Relaxed point defects in ZnBeGe2N4 (I-4)

Each is one defect in a periodic cell, named by the atoms that it adds and removes. Nearby atoms may have rearranged, and its site needn't be the most stable one. Unless it was free, the lattice is the bulk crystal's, which may come from another functional.

One interstitial H atom (Be5Ge10HN20Zn5), relaxed in r2SCAN with the lattice free:
41
Lattice="-6.611 2.1406 4.3725 6.5725 -2.1641 4.3261 2.2224 6.5783 4.3218" pbc="T T T"
Ge 2.175 -0.042 2.162
Be 0.07 2.224 2.151
N 3.425 -1.057 3.157
N 1.027 1.067 3.174
N -0.948 3.326 3.178
Ge 0.161 4.375 4.234
Ge 4.415 0.019 4.331
Ge 0.028 0.007 4.354
Zn -2.166 2.207 4.357
Zn 2.205 2.186 4.364
N -0.786 5.568 5.347
N 5.551 -0.916 5.472
N -1.056 0.996 5.508
N 3.357 1.011 5.506
N -3.369 3.317 5.537
N 1.093 3.388 5.507
N 3.356 5.363 5.456
H -1.137 4.919 6.047
Be 2.214 0.01 6.512
Ge -0.004 2.196 6.505
Ge 4.43 2.219 6.493
Be 2.234 4.377 6.496
Ge 0.178 6.699 6.536
Be -2.574 4.084 6.791
N 7.684 3.311 7.431
N 1.204 1.137 7.504
N -1.238 3.27 7.508
N 3.234 3.261 7.516
N -3.186 5.458 7.518
N 1.251 5.511 7.511
N -1.142 7.633 7.511
Zn 4.417 4.427 8.622
Zn 0.026 -0.001 8.661
Ge 2.201 2.197 8.663
Zn 0.017 4.388 8.66
Ge -2.145 6.535 8.666
N 1.15 3.203 9.827
N 3.323 5.579 9.829
N -1.104 5.546 9.85
Ge 2.24 4.386 10.801
Be 0.036 6.562 10.832

One interstitial Ni atom (Be8Ge16N32NiZn8), relaxed in r2SCAN with the lattice free:
65
Lattice="0.0213 8.776 -0.0426 -4.3981 4.3351 8.6642 0.0353 17.4675 17.2821" pbc="T T T"
Be -0.027 2.537 1.946
Ni -0.547 9.119 2.131
N -0.999 3.356 3.141
N -0.888 7.561 3.255
Zn -2.131 10.878 4.214
Zn -2.2 6.529 4.355
N -1.033 5.346 5.49
N -1.033 9.736 5.478
Be -2.148 13.114 6.427
Be -2.182 8.732 6.48
N -3.139 5.482 7.434
N -1.166 11.982 7.45
N -1.167 7.589 7.496
N -3.179 9.863 7.461
Ge -2.157 10.907 8.616
Zn 0.004 13.126 8.593
Ge -2.164 15.305 8.608
N -3.167 7.634 9.786
N -1.107 9.903 9.795
N -3.211 11.903 9.777
N -1.119 14.29 9.786
Be -4.365 10.854 10.839
Ge -2.116 13.043 10.807
Be -0.015 15.305 10.789
Ge -2.111 17.523 10.784
Be -0.011 19.612 10.769
N -3.345 9.755 11.832
N -0.967 11.973 11.836
N -0.97 16.43 11.793
N -3.274 14.01 11.884
Zn -2.172 15.292 12.94
Ge -4.349 17.481 12.943
Zn -2.152 19.648 12.975
Ge -0.02 21.849 12.984
Ge -4.332 13.014 13.087
N -3.306 16.459 14.109
N -1.008 18.461 14.128
N -3.276 12.028 14.228
N -1.07 14.111 14.15
Ge -4.364 15.271 15.123
Be -2.157 17.459 15.128
Ge -4.351 19.626 15.141
Be -2.145 21.864 15.113
N -1.153 20.786 16.05
N -3.185 14.208 16.137
N -1.164 16.326 16.133
N -3.152 18.572 16.145
Ge -2.131 19.709 17.235
Zn -4.347 21.837 17.256
Ge -2.152 24.03 17.252
N -0.739 19.043 18.145
N -3.399 16.131 18.427
N -3.233 20.641 18.439
N -1.102 23.033 18.426
Ge -2.184 21.852 19.431
Ge -2.505 17.294 19.504
N -3.501 18.489 20.508
N -3.363 22.879 20.46
Ge -4.345 21.797 21.626
N -3.274 20.774 22.755
N -3.293 25.205 22.765
Ge -4.334 28.388 23.737
Ge -4.35 24.013 23.778
Zn -4.306 21.807 25.829
Zn -4.346 26.216 25.893

One interstitial B atom (BBe8Ge16N32Zn8, net moment 1 μB), relaxed in r2SCAN with the lattice free:
65
Lattice="-8.7063 0.0474 -0.0406 -4.3366 4.4499 8.5838 -0.0135 17.7533 17.1825" pbc="T T T"
Be -8.59 2.155 2.129
Be -4.441 2.155 2.06
N -0.766 2.984 3.289
Zn -6.472 2.265 4.247
Ge -8.69 4.409 4.24
N -5.345 5.483 5.329
N -7.609 3.438 5.412
N -1.066 5.428 5.394
N -3.278 3.44 5.455
Be -6.489 4.458 6.328
Be -2.179 4.434 6.421
N -7.504 5.577 7.289
N -3.17 5.608 7.4
Zn -13.012 4.48 8.508
Zn -8.731 4.534 8.479
Ge -6.507 6.58 8.484
Ge -2.195 6.674 8.569
Zn -8.65 8.895 8.595
Zn -4.486 8.943 8.677
N -7.653 7.441 9.618
N -5.43 5.631 9.697
N -9.873 5.666 9.67
N -3.249 7.698 9.718
Ge -2.183 8.9 10.702
B -6.613 9.94 10.792
Ge -6.627 8.047 11.06
N -9.684 7.884 11.636
N -7.736 10.414 11.567
N -3.398 9.942 11.697
Ge -8.561 8.945 12.72
Zn -10.877 11.117 12.813
Zn -6.473 11.21 12.925
Ge -8.733 13.344 12.857
Ge -4.326 13.356 12.887
N -3.277 12.304 14.014
N -7.651 12.359 14.028
N -1.07 14.338 14.033
N -5.385 14.296 14.101
Ge -8.69 11.124 14.98
Ge -4.332 11.092 14.987
Be -10.875 13.368 14.996
Ge -4.341 15.552 15.025
Be -6.53 13.32 15.06
N -9.876 12.202 16
N -5.496 12.166 16.02
N -7.594 14.489 16.036
N -3.161 14.491 16.044
Ge -6.543 15.549 17.143
Ge -2.227 15.679 17.129
N -5.466 14.554 18.291
N -7.59 16.58 18.288
N -3.287 16.705 18.254
N -9.963 14.806 18.365
Be -8.704 15.661 19.305
Be -4.414 15.739 19.276
Ge -6.543 17.766 19.284
Ge -2.178 17.782 19.317
N -5.389 16.737 20.299
N -9.678 16.789 20.302
N -7.645 18.827 20.302
N -3.369 18.817 20.336
Zn -10.903 19.881 21.622
Ge -4.36 19.993 23.614
N -5.528 21.114 24.549
N -9.893 21.074 24.563

One interstitial C atom (Be8CGe16N32Zn8), relaxed in r2SCAN with the lattice free:
65
Lattice="0.0481 8.7097 -0.0056 -4.3349 4.3254 8.6628 0.2078 17.4083 17.3764" pbc="T T T"
Zn 0.024 8.629 0.044
N -0.383 5.924 1.123
Be 0.008 2.182 2.188
N -0.995 3.289 3.188
N -0.926 7.633 3.169
Ge 0.028 4.374 4.33
Ge 0.05 8.716 4.33
N -1.035 5.354 5.503
N -1.061 9.686 5.453
Ge -0.024 10.9 6.422
Be -2.182 4.35 6.517
Ge 0.043 6.53 6.506
Be -2.138 8.691 6.487
N -3.172 5.443 7.543
N -1.15 7.57 7.511
N -3.1 9.83 7.489
N -1.128 11.954 7.502
Zn -4.243 8.625 8.576
Ge -2.137 6.506 8.684
Zn 0.058 8.681 8.668
Ge -2.099 10.893 8.691
Zn 0.084 13.075 8.667
N -1.038 9.871 9.849
N -3.184 7.517 9.855
N -2.996 11.986 9.89
N -0.986 14.277 9.85
Be 0.118 15.205 10.849
Be 0.095 10.881 10.872
Ge -1.994 13.121 10.893
Ge -2.035 17.394 10.868
Be -3.959 10.969 10.975
N -0.856 12.016 11.901
N -3.258 14.121 11.869
N -0.86 16.336 11.887
N -3.173 9.746 11.958
Zn -2.062 15.226 13.054
Ge 0.123 17.403 13.069
Zn -1.974 19.606 13.079
N -3.227 12.048 14.174
N -0.914 14.048 14.215
N -3.226 16.405 14.161
N -0.896 18.414 14.244
Be -2.11 13.055 15.162
Ge 0.153 15.235 15.224
Be -2.053 17.419 15.185
Ge 0.193 19.573 15.234
N -3.217 14.153 16.05
N -1.075 16.3 16.173
N -3.045 18.52 16.178
N -1.018 20.647 16.231
Ge -2.245 15.242 17.155
Ge -2.032 19.545 17.367
C -1.303 22.794 18.337
N -3.122 16.214 18.507
N -0.944 18.569 18.534
N -3.159 20.476 18.519
Ge -1.942 26.064 19.513
Ge -2.128 21.605 19.591
N -3.182 18.413 20.535
N -3.216 22.783 20.574
Zn -2.017 19.559 21.692
Zn -1.95 23.909 21.682
Ge -4.126 26.085 21.718
N -3.122 20.744 22.879
N -3.078 25.081 22.885

One interstitial Al atom (AlBe8Ge16N32Zn8), relaxed in r2SCAN with the lattice free:
65
Lattice="0.0312 8.8018 0.0013 -4.3879 4.3867 8.6823 0.0915 17.6063 17.3805" pbc="T T T"
Be -0.486 9.156 2.249
N -0.969 3.325 3.163
N -0.79 7.766 3.246
N -1.031 5.4 5.466
N -1.014 9.768 5.522
Be -2.175 4.37 6.461
Be -2.167 8.747 6.51
N -3.121 5.507 7.44
N -1.135 7.618 7.515
N -3.175 9.884 7.515
N -1.158 12.019 7.465
Ge -2.106 10.928 8.631
Zn 0.008 13.181 8.588
Ge -2.178 6.572 8.661
N -3.12 7.696 9.824
N -1.077 9.944 9.837
N -3.142 11.982 9.793
N -1.097 14.371 9.838
Be -4.247 6.833 10.732
Be 0.044 19.702 10.844
Al -4.314 10.92 10.859
Ge -2.08 13.163 10.857
Be 0.032 15.418 10.911
Ge -2.038 17.577 10.862
N -3.276 9.761 11.918
N -0.966 12.084 11.896
N -3.367 14.156 11.858
N -0.928 16.52 11.902
Zn -2.123 15.353 13.035
Ge -4.333 17.531 13.056
Zn -2.082 19.749 13.092
Ge 0.048 21.972 13.086
Ge -4.253 13.123 13.193
N -3.266 16.518 14.188
N -0.952 18.559 14.218
N -3.205 12.122 14.291
N -1.04 14.164 14.255
Ge -4.328 15.34 15.198
Be -2.123 17.563 15.201
Ge -4.296 19.725 15.213
Ge 0.091 19.782 15.221
Ge 0.101 24.161 15.21
Be -2.084 21.92 15.285
N -3.148 14.272 16.203
N -1.125 16.426 16.239
N -3.11 18.654 16.152
N -1.115 20.787 16.252
Zn 0.09 21.937 17.33
Ge -2.201 15.363 17.369
Zn -4.275 21.916 17.367
Ge -2.074 19.595 17.513
N -0.494 19.017 18.418
N -3.435 16.184 18.471
N -1.07 23.146 18.519
N -3.154 20.77 18.574
Ge -2.676 17.776 19.188
Ge -2.13 21.955 19.562
N -3.505 18.697 20.639
N -3.285 23.03 20.58
Ge -4.277 21.954 21.744
Zn -2.076 24.252 21.665
Zn -2.07 28.508 21.671
N -3.227 20.923 22.879
N -3.226 25.363 22.881
Zn -4.224 21.969 25.914

One interstitial Fe atom (Be8FeGe16N32Zn8, net moment 2 μB), relaxed in r2SCAN with the lattice free:
65
Lattice="-8.7935 0.0235 -0.0479 4.3374 4.3924 -8.6658 0.1423 -17.616 17.3797" pbc="T T T"
Zn 4.263 4.341 -8.585
Fe 2.51 2.661 -6.402
Be -4.026 2.256 -6.327
N -3.365 -1.009 -3.224
N 1.041 -1.01 -3.176
N -5.467 0.962 -3.152
N -1.08 1.001 -3.181
Be -2.216 0.002 -2.203
Be 2.171 -0.035 -2.142
N -5.612 -1.142 -1.218
N -1.21 -1.139 -1.202
Ge -2.276 -2.221 -0.138
Zn -4.429 0.02 -0.071
Zn 0.007 -4.399 0.005
Ge 2.21 -2.227 -0.001
N -1.305 -3.323 1.047
N -3.397 -1.282 1.032
N -5.535 -3.228 1.106
N -7.591 -1.176 1.137
Ge -2.249 -4.491 2.129
Be -4.448 -2.195 2.094
Be 0.021 -6.565 2.155
Be 4.343 -6.571 2.178
Ge 2.255 -4.465 2.161
N -5.38 -5.46 3.147
N -3.368 -3.36 3.15
N -3.495 -7.567 3.17
N -0.988 -5.459 3.159
N -7.646 -3.405 3.158
Zn -2.16 -6.589 4.345
Ge -4.372 -4.408 4.323
Ge 0.029 -4.409 4.335
Ge 0.12 -8.83 4.397
Zn 2.239 -6.62 4.36
N -3.303 -9.796 5.499
N -5.409 -7.783 5.473
N -1.037 -7.819 5.468
N 1.191 -9.815 5.577
Be -2.157 -8.809 6.491
Be 2.267 -8.82 6.512
Ge -4.348 -6.601 6.485
Ge 0.018 -6.615 6.472
Ge 4.444 -11.034 6.556
N -7.594 -7.68 7.383
N -1.148 -9.961 7.485
N -5.515 -9.901 7.47
N -3.158 -7.658 7.504
Ge -2.153 -11.02 8.65
Ge 2.244 -10.964 8.638
Zn 0.046 -8.814 8.637
N -1.07 -12 9.814
N -5.47 -11.871 9.772
N -7.665 -10.017 9.766
N -3.185 -9.994 9.82
Ge -2.088 -13.176 10.847
Ge -6.652 -12.898 10.787
N -3.301 -12.131 11.843
N -0.912 -14.26 11.854
N -4.872 -14.615 12.139
Ge 0.098 -13.208 13.021
Zn -2.053 -15.413 13.059
Zn -6.498 -15.458 13.188
Ge -4.259 -15.411 15.174
N -7.515 -16.485 16.188
N -3.071 -16.475 16.177

One interstitial Cu atom (Be8CuGe16N32Zn8, net moment 1 μB), relaxed in r2SCAN with the lattice free:
65
Lattice="-8.7766 0.0133 -0.0342 4.3476 4.393 -8.6696 0.0948 -17.6175 17.3639" pbc="T T T"
Zn 4.308 4.375 -8.637
Cu 2.325 2.918 -6.482
Be -4.174 2.176 -6.419
Ge -4.384 0.011 -4.348
Ge -0.023 -0.002 -4.335
N -3.329 -1.011 -3.197
N -1.068 1.02 -3.178
N 1.04 -0.98 -3.144
N -5.431 0.965 -3.131
Be -6.582 0.004 -2.159
Be -2.196 0.01 -2.18
N -5.579 -1.131 -1.191
N -1.201 -1.144 -1.181
Ge -2.256 -2.271 -0.14
Zn 0.019 -4.4 -0.012
Ge 2.202 -2.207 -0.006
N -3.422 -1.396 0.983
N -5.54 -3.234 1.111
N -1.181 -3.229 1.12
N -7.61 -1.177 1.142
Be 0.094 -6.52 2.131
Be -4.445 -2.229 2.07
Be 4.343 -6.549 2.175
Ge -2.193 -4.43 2.15
Ge 2.239 -4.434 2.165
N -3.516 -7.523 3.205
N -5.376 -5.441 3.156
N -0.969 -5.439 3.175
N -7.665 -3.386 3.164
N -3.35 -3.348 3.176
Ge 0.057 -8.822 4.348
Zn -6.546 -6.599 4.313
Zn -2.146 -6.524 4.435
N -3.289 -9.793 5.465
N 1.145 -9.817 5.521
N -5.412 -7.784 5.472
N -1.03 -7.803 5.509
Ge -4.346 -10.995 6.486
Ge 0.07 -11.01 6.504
Be -2.152 -8.797 6.493
Be 2.24 -8.82 6.47
Ge -4.356 -6.6 6.491
Ge 0.026 -6.606 6.498
N -7.565 -7.722 7.381
N -1.148 -9.952 7.486
N -5.517 -9.888 7.452
N -3.161 -7.653 7.499
Ge -2.146 -11.012 8.649
Ge -6.536 -10.93 8.594
Zn 0.032 -8.803 8.643
Zn 0.088 -13.208 8.696
N -5.378 -11.811 9.729
N -1.077 -11.997 9.815
N -7.611 -9.974 9.789
N -3.172 -9.971 9.813
Ge -2.109 -13.191 10.831
Ge -6.297 -12.551 11.143
N -0.924 -14.263 11.831
N -3.299 -12.133 11.834
N -5.005 -14.623 12.082
Zn -2.093 -15.402 13.019
Ge 0.065 -13.189 12.999
Zn -6.499 -15.48 13.154
N -7.519 -16.462 16.176
N -3.091 -16.46 16.19

One interstitial Co atom (Be8CoGe16N32Zn8, net moment 1 μB), relaxed in r2SCAN with the lattice free:
65
Lattice="-8.7819 0.0352 0.0378 4.3356 4.3858 8.6585 -0.1462 17.622 17.3505" pbc="T T T"
Be -8.699 2.157 2.2
Be -4.399 2.167 2.179
N -0.859 3.124 3.218
Zn -6.596 2.23 4.372
Ge -8.791 4.423 4.368
Ge -4.472 4.45 4.394
N -3.333 3.423 5.483
N 1.042 3.381 5.495
N -1.077 5.398 5.504
N -5.549 5.429 5.575
Be -6.624 4.432 6.513
Be -2.215 4.411 6.502
Ge -4.448 6.624 6.524
Ge -8.81 6.643 6.555
N 1.137 5.497 7.484
N -3.223 5.564 7.499
Zn -4.406 4.415 8.653
Ge -6.611 6.561 8.652
Ge -2.222 6.624 8.664
Zn -8.768 8.877 8.794
N -1.186 5.601 9.831
N 3.27 5.583 9.793
N 1.092 7.459 9.799
N -3.303 7.606 9.828
Ge -2.272 8.791 10.85
Ge 2.278 8.422 10.855
Co -6.934 10.464 10.952
Be -0.401 11.013 11.003
N -1.067 7.738 11.848
N -3.46 9.866 11.853
N 0.512 10.214 12.091
Zn -2.303 11.018 13.045
Ge -4.473 13.236 13.041
Ge -8.881 13.246 13.053
Zn 2.106 11.047 13.165
N -3.426 12.217 14.198
N 0.947 12.247 14.23
N -5.548 14.227 14.212
N -1.159 14.23 14.168
Be -2.299 13.22 15.185
Be -6.681 13.256 15.234
Ge -4.501 15.434 15.199
N -1.301 12.071 16.189
N 3.139 12.077 16.193
N -3.304 14.367 16.184
N 1.085 14.358 16.164
Ge -2.257 15.471 17.246
Zn -0.099 13.203 17.324
Ge -6.715 15.451 17.367
Zn -4.531 17.632 17.376
N -1.119 14.539 18.386
N 3.088 14.395 18.506
N 1.023 16.446 18.485
N -3.275 16.51 18.459
Be -0.064 15.427 19.468
Ge -6.752 17.689 19.53
Ge -2.293 17.683 19.516
N -1.148 16.574 20.534
N 3.142 16.62 20.529
N -3.53 18.681 20.54
N 0.87 18.669 20.524
Zn -2.36 19.789 21.743
Ge -4.536 19.846 23.843
N 3.064 20.913 24.754
N -1.358 20.882 24.864

One interstitial P atom (Be8Ge16N32PZn8, net moment 1 μB), relaxed in r2SCAN with the lattice free:
65
Lattice="-8.7415 0.0205 -0.0223 4.3386 4.4226 -8.6276 0.0844 -17.7775 17.2549" pbc="T T T"
N -3.237 3.276 -7.514
N 1.072 3.333 -7.521
Be -4.297 2.357 -6.504
Be -0.079 2.376 -6.488
N 0.918 1.511 -5.44
Zn -2.201 2.215 -4.337
N -3.346 -0.972 -3.241
N -1.018 1.039 -3.229
N 1.068 -0.991 -3.146
N -5.453 1.048 -3.137
Be -2.201 0.012 -2.28
Ge -4.349 -2.171 -2.197
Ge -0.018 -2.195 -2.17
Be -6.556 0.045 -2.169
N -3.173 -3.255 -1.164
N -5.558 -1.128 -1.195
N -1.197 -1.084 -1.23
N 1.142 -3.273 -1.121
Ge -2.227 -2.089 -0.073
Zn -4.314 -4.44 -0.002
Ge -6.541 -2.195 -0.032
Zn 0.019 -0.007 -0.041
Zn -0.066 -4.427 0.052
N 1.141 -5.633 1.145
N -5.463 -3.197 1.115
N -1.118 -2.939 1.145
Ge -6.528 -4.397 2.11
Ge -2.381 -5.506 2.42
P -1.908 -3.449 2.562
N -5.324 -5.462 3.082
N -7.706 -3.328 3.09
N -0.776 -5.955 3.27
Ge -4.255 -4.378 4.209
Ge -0.097 -4.414 4.19
Ge -4.373 -8.868 4.314
Ge 0.072 -8.849 4.336
Zn -6.526 -6.586 4.274
Zn -2.179 -6.791 4.52
N 1.115 -9.907 5.465
N -3.31 -9.805 5.535
N -5.412 -7.816 5.45
N -0.988 -7.914 5.565
Ge 4.404 -11.113 6.458
Be -2.149 -8.867 6.538
Be -6.519 -8.849 6.457
N -5.524 -10.019 7.462
N -1.124 -10.033 7.476
Ge 2.246 -11.241 8.514
Ge -2.161 -11.082 8.603
N -7.71 -10.39 9.581
N -1.137 -12.151 9.734
N -5.427 -12.147 9.724
Be -0.072 -11.215 10.692
Ge -6.493 -13.299 10.758
Ge -2.124 -13.335 10.764
Be -4.193 -11.207 10.801
N -0.967 -14.355 11.782
N -5.282 -14.304 11.793
N -7.693 -12.253 11.772
N -3.228 -12.278 11.785
Zn -6.424 -15.341 13.135
Ge -4.285 -15.541 15.078
N -3.087 -16.675 15.973
N -7.491 -16.573 16.069
Zn -4.316 -17.716 17.18
